Relaxed surfaces of Pd4H (Pm-3m)

Miller indices refer to the conventional cell with roughly a = 4.0 Å. A slab's termination, or an adsorbate's site, needn't be the most stable one. Unless it was free, the lattice is the bulk crystal's, which may come from another functional.

A (100) slab (3 H and 12 Pd atoms, net moment 2.3 μB), relaxed in r2SCAN with the first 5 atoms held:
15
Lattice="3.9677 0 0 0 3.9677 0 0 0 24.1992" pbc="T T F"
Pd 0 0 11.108
Pd 1.984 1.984 11.108
Pd 1.984 0 13.092
Pd 0 1.984 13.092
H 1.984 1.984 13.092
Pd 1.984 1.984 7.113
Pd 0 0 7.224
H 1.984 1.984 8.831
Pd 1.984 0 9.149
Pd 0 1.984 9.149
Pd 0 0 15.056
Pd 1.984 1.984 15.07
Pd 1.984 0 17.013
Pd 0 1.984 17.013
H 1.984 1.984 17.184

A (111) slab (5 H and 20 Pd atoms, net moment 5.6 μB), relaxed in r2SCAN with the first 10 atoms held:
25
Lattice="5.6111 0 0 2.8056 4.8594 0 0 0 24.5883" pbc="T T F"
H 5.611 3.24 10.576
Pd 0 0 11.721
Pd 2.806 0 11.721
Pd 1.403 2.43 11.721
Pd 4.208 2.43 11.721
H 2.806 1.62 12.867
Pd 1.403 0.81 14.012
Pd 4.208 0.81 14.012
Pd 2.806 3.24 14.012
Pd 5.611 3.24 14.012
H 0 0 6.451
Pd 1.42 0.82 7.192
Pd 4.191 0.82 7.192
Pd 2.806 3.22 7.192
Pd 5.611 3.24 7.217
Pd 2.806 1.62 9.447
Pd 5.611 1.604 9.453
Pd 4.194 4.058 9.453
Pd 7.028 4.058 9.453
H 0 0 15.498
Pd 2.806 1.62 16.25
Pd 5.611 1.635 16.333
Pd 4.222 4.042 16.333
Pd 7 4.042 16.333
H 5.611 3.24 17.154

A (211) slab (14 H and 56 Pd atoms, net moment 13.6 μB), relaxed in r2SCAN:
70
Lattice="5.6111 0 0 0 13.7444 0 0 0 25.6186" pbc="T T F"
H 0 13.49 6.459
Pd 1.395 0.088 7.359
Pd 4.216 0.088 7.359
H 2.806 10.968 7.805
Pd 0 2.334 8.048
Pd 2.806 2.31 8.025
H 0 5.707 8.144
Pd 2.806 9.201 8.081
Pd 0 9.281 8.099
Pd 1.378 4.643 8.693
Pd 4.233 4.643 8.693
Pd 1.393 11.518 8.77
Pd 4.218 11.518 8.77
H 2.806 3.636 9.223
Pd 0 6.935 9.414
Pd 2.806 6.91 9.512
Pd 0 13.723 9.69
Pd 2.806 13.739 9.693
Pd 1.41 2.304 10.43
Pd 4.201 2.304 10.43
Pd 1.417 9.191 10.411
Pd 4.194 9.191 10.411
Pd 0 4.618 11.117
Pd 2.806 4.599 11.126
H 0 1.246 11.159
H 0 8.092 11.164
Pd 0 11.448 11.223
Pd 2.806 11.452 11.216
Pd 1.397 6.883 11.938
Pd 4.215 6.883 11.938
Pd 1.395 13.735 12.093
Pd 4.216 13.735 12.093
Pd 0 2.291 12.809
Pd 2.806 2.291 12.809
H 2.806 5.837 12.81
Pd 0 9.163 12.809
Pd 2.806 9.163 12.809
H 2.806 12.489 12.808
Pd 1.395 4.591 13.525
Pd 4.216 4.591 13.525
Pd 1.397 11.443 13.681
Pd 4.215 11.443 13.681
Pd 0 6.878 14.396
Pd 2.806 6.873 14.402
H 0 3.336 14.46
H 0 10.233 14.455
Pd 0 13.708 14.501
Pd 2.806 13.727 14.493
Pd 1.41 2.277 15.189
Pd 4.201 2.277 15.189
Pd 1.417 9.135 15.208
Pd 4.194 9.135 15.208
Pd 0 4.603 15.928
Pd 2.806 4.587 15.925
Pd 2.806 11.416 16.107
Pd 0 11.39 16.204
H 2.806 0.945 16.395
Pd 1.393 6.808 16.849
Pd 4.218 6.808 16.849
Pd 1.378 13.682 16.925
Pd 4.233 13.682 16.925
Pd 0 9.044 17.52
Pd 2.806 9.125 17.537
H 0 12.619 17.474
Pd 0 2.248 17.571
Pd 2.806 2.272 17.594
H 2.806 7.358 17.814
Pd 1.395 4.493 18.26
Pd 4.216 4.493 18.26
H 0 4.836 19.159

A (311) slab (9 H and 36 Pd atoms, net moment 8.5 μB), relaxed in r2SCAN with the first 20 atoms held:
45
Lattice="5.6111 0 0 2.8056 9.305 0 0 0 25.6448" pbc="T T F"
Pd 1.403 3.807 10.729
Pd 4.208 3.807 10.729
Pd 2.806 8.459 10.729
Pd 5.611 8.459 10.729
H 2.806 2.538 11.327
Pd 1.403 1.269 11.925
Pd 4.208 1.269 11.925
Pd 2.806 5.921 11.925
Pd 5.611 5.921 11.925
H 0 0 12.523
Pd 2.806 3.384 13.121
Pd 5.611 3.384 13.121
Pd 4.208 8.036 13.121
Pd 7.014 8.036 13.121
H 5.611 6.767 13.72
Pd 2.806 0.846 14.318
Pd 5.611 0.846 14.318
Pd 4.208 5.498 14.318
Pd 7.014 5.498 14.318
H 2.806 4.23 14.916
Pd 2.806 6.798 7.354
Pd 5.611 6.828 7.379
H 2.806 8.61 7.358
Pd 5.611 4.234 8.31
Pd 2.806 4.29 8.416
Pd 4.221 8.96 8.403
Pd 7.002 8.96 8.403
Pd 2.806 1.732 9.454
Pd 5.611 1.738 9.479
Pd 4.199 6.368 9.623
Pd 7.023 6.368 9.623
H 5.611 4.971 9.852
Pd 5.611 7.642 15.44
Pd 2.806 7.62 15.456
Pd 1.383 2.942 15.579
Pd 4.228 2.942 15.579
H 5.611 1.635 16.368
Pd 5.611 5.074 16.648
Pd 1.41 0.429 16.68
Pd 4.201 0.429 16.68
Pd 2.806 5.061 16.728
H 5.611 8.526 17.517
Pd 4.236 7.207 17.757
Pd 6.986 7.207 17.757
H 2.806 6.19 18.154

A (111) slab (10 H and 40 Pd atoms, net moment 9.8 μB), relaxed in r2SCAN:
50
Lattice="5.6111 0 0 0 9.7188 0 0 0 25.7337" pbc="T T F"
H 0 9.698 7.459
H 0 6.426 7.555
Pd 1.38 0.8 8.275
Pd 4.231 0.8 8.275
Pd 2.806 3.312 8.322
Pd 1.417 5.667 8.334
Pd 4.195 5.667 8.334
Pd 0 8.092 8.262
Pd 0 3.271 8.356
Pd 2.806 8.075 8.359
H 2.806 1.662 8.958
Pd 2.806 0.011 10.594
Pd 1.412 2.425 10.604
Pd 4.199 2.425 10.604
Pd 0 4.882 10.606
Pd 2.806 4.871 10.605
Pd 1.381 7.28 10.592
Pd 4.23 7.28 10.592
Pd 0 9.709 10.575
H 0 3.223 11.621
H 2.806 8.096 11.555
Pd 0 1.62 12.867
Pd 2.806 1.62 12.867
Pd 1.399 4.049 12.876
Pd 4.212 4.049 12.876
Pd 0 6.479 12.867
Pd 2.806 6.479 12.867
Pd 1.399 8.909 12.858
Pd 4.212 8.909 12.858
H 0 0.017 14.112
H 2.806 4.863 14.179
Pd 1.412 0.814 15.13
Pd 4.199 0.814 15.13
Pd 2.806 3.228 15.139
Pd 1.381 5.678 15.141
Pd 4.23 5.678 15.141
Pd 0 8.076 15.128
Pd 2.806 8.087 15.129
Pd 0 3.25 15.158
H 2.806 1.578 16.776
Pd 2.806 4.883 17.374
Pd 1.417 7.292 17.4
Pd 4.195 7.292 17.4
Pd 2.806 9.646 17.412
Pd 0 9.687 17.378
Pd 1.38 2.44 17.458
Pd 4.231 2.44 17.458
Pd 0 4.866 17.472
H 0 6.533 18.179
H 0 3.26 18.275

A (210) slab (12 H and 48 Pd atoms, net moment 11.1 μB), relaxed in r2SCAN:
60
Lattice="7.9353 0 0 0 8.872 0 0 0 24.9264" pbc="T T F"
Pd 1.95 3.44 7.357
H 1.741 7.875 7.412
Pd 7.877 8.005 7.371
H 2.987 4.883 7.45
Pd 1.937 6.186 8.067
Pd 0.008 1.736 8.158
Pd 3.927 1.794 8.162
Pd 5.968 6.257 8.178
H 6.013 4.426 8.648
Pd 2.068 0.008 8.828
Pd 5.843 0.024 8.878
Pd 7.865 4.412 8.885
Pd 4.02 4.467 8.873
Pd 5.93 2.707 9.755
Pd 3.942 7.114 9.769
Pd 1.975 2.676 9.884
Pd 7.924 7.096 9.856
H 5.784 1.001 10.521
Pd 3.936 0.88 10.73
Pd 7.906 0.865 10.695
Pd 1.978 5.304 10.663
Pd 5.92 5.303 10.724
H 1.822 0.865 10.853
Pd 7.916 3.545 11.562
Pd 3.941 3.553 11.588
Pd 1.977 7.978 11.555
Pd 5.912 7.983 11.57
Pd 5.933 1.781 12.433
H 2.013 6.072 12.441
Pd 1.965 1.768 12.493
Pd 3.95 6.211 12.47
Pd 7.917 6.21 12.456
H 5.981 6.348 12.486
Pd 7.909 8.868 13.338
Pd 3.948 0.003 13.365
Pd 1.945 4.437 13.357
Pd 5.945 4.443 13.371
H 5.789 2.684 14.074
Pd 3.938 2.684 14.231
Pd 7.904 2.669 14.196
Pd 1.952 7.118 14.202
Pd 5.946 7.116 14.263
H 1.816 2.548 14.405
Pd 5.942 0.873 15.042
Pd 3.957 5.325 15.07
Pd 1.962 0.842 15.172
Pd 7.91 5.307 15.157
Pd 1.876 3.525 16.048
Pd 3.897 8.009 16.041
Pd 6.036 3.541 16.099
Pd 0.053 7.954 16.053
H 2.045 7.995 16.279
Pd 2 6.164 16.748
Pd 3.975 1.813 16.769
Pd 7.895 1.755 16.765
Pd 5.905 6.234 16.859
H 5.708 4.546 17.514
H 6.955 7.538 17.476
Pd 5.917 0.108 17.57
Pd 3.91 4.416 17.555

A (311) slab (9 H and 36 Pd atoms, net moment 9.1 μB), relaxed in r2SCAN with the first 20 atoms held:
45
Lattice="5.6111 0 0 2.8056 9.305 0 0 0 24.4485" pbc="T T F"
H 2.806 2.538 10.131
Pd 1.403 1.269 10.729
Pd 4.208 1.269 10.729
Pd 2.806 5.921 10.729
Pd 5.611 5.921 10.729
H 0 0 11.327
Pd 2.806 3.384 11.925
Pd 5.611 3.384 11.925
Pd 4.208 8.036 11.925
Pd 7.014 8.036 11.925
H 5.611 6.767 12.523
Pd 2.806 0.846 13.121
Pd 5.611 0.846 13.121
Pd 4.208 5.498 13.121
Pd 7.014 5.498 13.121
H 2.806 4.23 13.72
Pd 1.403 2.961 14.318
Pd 4.208 2.961 14.318
Pd 2.806 7.613 14.318
Pd 5.611 7.613 14.318
H 2.806 8.778 6.355
Pd 5.611 4.246 7.289
Pd 2.806 4.291 7.33
H 5.611 6.032 7.283
Pd 4.204 8.96 7.301
Pd 7.018 8.96 7.301
Pd 2.806 1.764 8.31
Pd 5.611 1.76 8.344
Pd 4.197 6.419 8.325
Pd 7.025 6.419 8.325
Pd 1.386 3.832 9.584
Pd 4.225 3.832 9.584
Pd 2.806 8.446 9.563
Pd 5.611 8.459 9.567
Pd 1.42 0.387 15.549
Pd 4.191 0.387 15.549
Pd 5.611 5.034 15.509
Pd 2.806 5.026 15.615
H 5.611 8.384 16.439
H 5.611 0.782 16.583
Pd 2.806 2.514 16.585
Pd 5.611 2.559 16.605
Pd 4.234 7.153 16.621
Pd 6.988 7.153 16.621
H 2.806 6.122 17.039

A (211) slab (7 H and 28 Pd atoms, net moment 7 μB), relaxed in r2SCAN with the first 15 atoms held:
35
Lattice="5.6111 0 0 0 6.8722 0 0 0 24.8087" pbc="T T F"
H 0 1.145 10.38
Pd 0 4.581 10.38
Pd 2.806 4.581 10.38
Pd 1.403 0 11.189
Pd 4.208 0 11.189
Pd 0 2.291 11.999
Pd 2.806 2.291 11.999
H 2.806 5.727 11.999
Pd 1.403 4.581 12.809
Pd 4.208 4.581 12.809
Pd 0 0 13.619
Pd 2.806 0 13.619
H 0 3.436 13.619
Pd 1.403 2.291 14.429
Pd 4.208 2.291 14.429
H 2.806 4.079 6.975
Pd 2.806 2.327 7.316
Pd 0 2.384 7.333
H 0 5.651 7.425
Pd 1.407 4.651 7.965
Pd 4.204 4.651 7.965
Pd 0 0.045 8.673
Pd 2.806 0.029 8.76
Pd 1.416 2.303 9.634
Pd 4.196 2.303 9.634
Pd 0 4.62 15.166
Pd 2.806 4.612 15.192
H 2.806 0.944 15.608
Pd 1.357 0.011 16.128
Pd 4.254 0.011 16.128
Pd 0 2.315 16.824
Pd 2.806 2.337 16.834
H 0 5.731 17.299
Pd 1.396 4.554 17.511
Pd 4.215 4.554 17.511

A (320) slab (10 H and 40 Pd atoms, net moment 9.5 μB), relaxed in r2SCAN with the first 20 atoms held:
50
Lattice="3.9677 0 0 0 14.3056 0 0 0 25.8345" pbc="T T F"
Pd 1.984 3.301 10.992
Pd 0 10.454 10.992
H 1.984 10.454 10.992
Pd 1.984 6.052 11.542
Pd 0 13.205 11.542
Pd 0 1.651 12.092
H 1.984 1.651 12.092
Pd 1.984 8.803 12.092
Pd 0 4.402 12.642
Pd 1.984 11.555 12.642
Pd 1.984 0 13.192
Pd 0 7.153 13.192
H 1.984 7.153 13.192
Pd 1.984 2.751 13.743
Pd 0 9.904 13.743
Pd 1.984 5.502 14.293
Pd 0 12.655 14.293
H 1.984 12.655 14.293
Pd 0 1.1 14.843
Pd 1.984 8.253 14.843
Pd 1.987 12.564 7.343
H 2.982 14.041 7.323
Pd 1.985 1.129 7.836
Pd 1.987 3.827 8.374
H 2.999 5.299 8.407
Pd 0.001 11.025 8.354
Pd 0.024 13.786 8.791
Pd 1.985 6.668 8.918
Pd 0.008 2.224 9.34
Pd 1.978 9.385 9.293
Pd 0.024 4.99 9.883
Pd 1.989 12.142 9.954
Pd 0.001 7.759 10.389
Pd 1.985 0.544 10.452
Pd 0.001 3.858 15.356
H 2.002 3.831 15.518
Pd 1.984 10.949 15.472
Pd 0.001 6.621 15.89
Pd 1.988 13.736 15.982
Pd 1.987 2.188 16.526
Pd 0.002 9.38 16.53
H 2.041 9.459 16.737
Pd 0.001 12.129 16.923
Pd 1.986 4.973 17.066
Pd 0.003 0.567 17.503
H 1.929 0.562 17.459
Pd 1.985 7.777 17.534
Pd 0.001 3.339 17.981
Pd 0.002 6.123 18.503
H 1.959 6.192 18.52

A (210) slab (6 H and 24 Pd atoms, net moment 4.9 μB), relaxed in r2SCAN with the first 10 atoms held:
30
Lattice="3.9677 0 0 0 8.872 0 0 0 24.0392" pbc="T T F"
Pd 1.984 2.662 10.689
Pd 0 7.098 10.689
Pd 0 0.887 11.576
H 1.984 0.887 11.576
Pd 1.984 5.323 11.576
Pd 0 3.549 12.463
Pd 1.984 7.985 12.463
Pd 1.984 1.774 13.35
Pd 0 6.21 13.35
H 1.984 6.21 13.35
Pd 1.978 0.852 7.308
Pd 0.01 5.245 7.327
H 2.183 7.96 7.696
Pd 1.991 3.523 8.016
Pd 0.003 7.974 8.02
Pd 3.966 1.819 8.874
Pd 1.992 6.28 8.871
H 1.795 4.548 9.515
Pd 1.982 -0.001 9.837
Pd 3.963 4.43 9.857
Pd 3.967 0.005 14.202
Pd 1.987 4.398 14.176
Pd 0.02 2.63 15.133
Pd 1.977 7.031 15.168
Pd 3.965 5.296 15.946
Pd 1.974 0.879 16.004
H 3.002 2.205 16.586
Pd 1.986 3.66 16.727
H 1.938 8.031 16.739
Pd 3.961 7.975 16.726

A (221) slab (8 H and 32 Pd atoms, net moment 8.5 μB), relaxed in r2SCAN with the first 17 atoms held:
40
Lattice="5.6111 0 0 2.8056 8.4167 0 0 0 24.8604" pbc="T T F"
Pd 2.806 6.546 10.446
Pd 5.611 6.546 10.446
H 2.806 0 11.108
Pd 1.403 4.208 11.108
Pd 4.208 4.208 11.108
Pd 2.806 1.87 11.769
Pd 5.611 1.87 11.769
H 2.806 3.741 12.43
Pd 4.208 7.949 12.43
Pd 7.014 7.949 12.43
Pd 2.806 5.611 13.092
Pd 5.611 5.611 13.092
Pd 1.403 3.273 13.753
Pd 4.208 3.273 13.753
H 2.806 7.482 13.753
Pd 2.806 0.935 14.414
Pd 5.611 0.935 14.414
H 5.611 0.422 6.716
Pd 1.437 1.321 7.299
Pd 4.174 1.321 7.299
Pd 2.806 7.429 7.857
Pd 5.611 7.42 7.869
Pd 4.171 5.161 8.442
Pd 7.052 5.161 8.442
Pd 5.611 2.811 9.1
Pd 2.806 2.857 9.086
H 5.611 4.576 9.343
Pd 1.387 0.488 9.824
Pd 4.224 0.488 9.824
Pd 4.197 6.957 15.115
Pd 7.026 6.957 15.115
H 5.611 2.965 15.427
Pd 2.806 4.656 15.712
Pd 5.611 4.722 15.78
H 5.611 6.637 16.274
Pd 1.425 2.4 16.437
Pd 4.186 2.4 16.437
Pd 2.806 0.049 16.927
Pd 5.611 0.092 16.896
H 2.806 1.742 17.449

A (221) slab (8 H and 32 Pd atoms, net moment 8.1 μB), relaxed in r2SCAN with the first 15 atoms held:
40
Lattice="5.6111 0 0 2.8056 8.4167 0 0 0 24.1992" pbc="T T F"
H 2.806 0 10.446
Pd 1.403 4.208 10.446
Pd 4.208 4.208 10.446
Pd 2.806 1.87 11.108
Pd 5.611 1.87 11.108
H 2.806 3.741 11.769
Pd 4.208 7.949 11.769
Pd 7.014 7.949 11.769
Pd 2.806 5.611 12.43
Pd 5.611 5.611 12.43
Pd 1.403 3.273 13.092
Pd 4.208 3.273 13.092
H 2.806 7.482 13.092
Pd 2.806 0.935 13.753
Pd 5.611 0.935 13.753
Pd 5.611 7.348 7.314
Pd 2.806 7.406 7.303
Pd 4.163 5.111 7.823
Pd 7.059 5.111 7.823
H 5.611 0.838 7.946
Pd 5.611 2.746 8.416
Pd 2.806 2.833 8.477
H 5.611 4.488 8.652
Pd 1.418 0.522 9.082
Pd 4.194 0.522 9.082
Pd 2.806 6.549 9.828
Pd 5.611 6.546 9.84
Pd 4.219 6.992 14.375
Pd 7.003 6.992 14.375
H 5.611 2.886 14.623
Pd 2.806 4.623 15.092
Pd 5.611 4.644 15.098
Pd 1.408 2.337 15.789
Pd 4.203 2.337 15.789
H 5.611 6.64 16.144
Pd 5.611 0.019 16.329
Pd 2.806 0.053 16.399
H 2.806 1.805 16.793
Pd 4.148 6.111 16.942
Pd 7.074 6.111 16.942
